Relaxed structures: WSSe on MoTeSe

In the stack, the two sheets are strained by up to about 3% to share a cell.

The stack (Mo12S13Se25Te12W13), relaxed in r2SCAN+rVV10:
75
Lattice="11.7673 0 0 -5.8836 10.1907 0 0 0 24.224" pbc="T T F"
Te 1.961 0 6.99
Te 7.845 0 6.991
Te -0.98 1.698 6.99
Te 4.903 1.698 6.991
Te 1.961 3.397 6.991
Te 7.845 3.397 6.991
Te -0.981 5.095 6.991
Te 4.903 5.096 6.991
Te -3.922 6.794 6.99
Te 1.961 6.794 6.991
Te -0.981 8.492 6.991
Te 4.903 8.492 6.99
Mo -0.001 0 8.851
Mo 5.883 0.001 8.852
Mo 2.942 1.7 8.852
Mo 8.824 1.698 8.852
Mo -0.001 3.397 8.853
Mo 5.884 3.397 8.852
Mo -2.941 5.095 8.853
Mo 2.942 5.095 8.853
Mo 0 6.794 8.854
Mo 5.884 6.793 8.852
Mo -2.941 8.493 8.852
Mo 2.941 8.491 8.853
Se 1.96 0.003 10.461
Se 4.903 1.701 10.469
Se 10.782 1.697 10.466
Se 1.959 3.398 10.469
Se 7.845 3.396 10.47
Se -0.981 5.096 10.47
Se 4.905 5.093 10.469
Se -3.918 6.794 10.464
Se 1.962 6.792 10.471
Se -0.978 8.496 10.468
Se 4.903 8.489 10.462
Se 1.96 10.19 10.469
Se 5.29 0.428 14.001
Se 8.458 1.217 14
Se -0.139 2.001 14.004
Se 3.028 2.782 14.002
Se 6.192 3.567 13.999
Se -2.406 4.351 13.999
Se 0.764 5.135 13.999
Se 3.927 5.921 14.001
Se 7.094 6.703 14.006
Se -1.501 7.483 14.002
Se 1.667 8.271 14
Se 4.835 9.058 14.007
Se -3.762 9.835 14.009
W 0.31 0.171 15.697
W 3.48 0.954 15.695
W 6.646 1.738 15.693
W 9.814 2.522 15.693
W 1.216 3.306 15.694
W 4.383 4.09 15.693
W 7.551 4.873 15.694
W -1.048 5.657 15.693
W 2.12 6.442 15.694
W 5.287 7.226 15.695
W -3.311 8.007 15.696
W -0.142 8.792 15.694
W 3.025 9.577 15.694
S 5.29 0.431 17.215
S 8.457 1.214 17.215
S -0.143 1.999 17.215
S 3.026 2.784 17.215
S 6.193 3.567 17.215
S -2.405 4.351 17.214
S 0.763 5.135 17.216
S 3.931 5.919 17.216
S 7.097 6.703 17.216
S -1.5 7.486 17.216
S 1.668 8.271 17.216
S 4.835 9.054 17.216
S -3.763 9.837 17.215
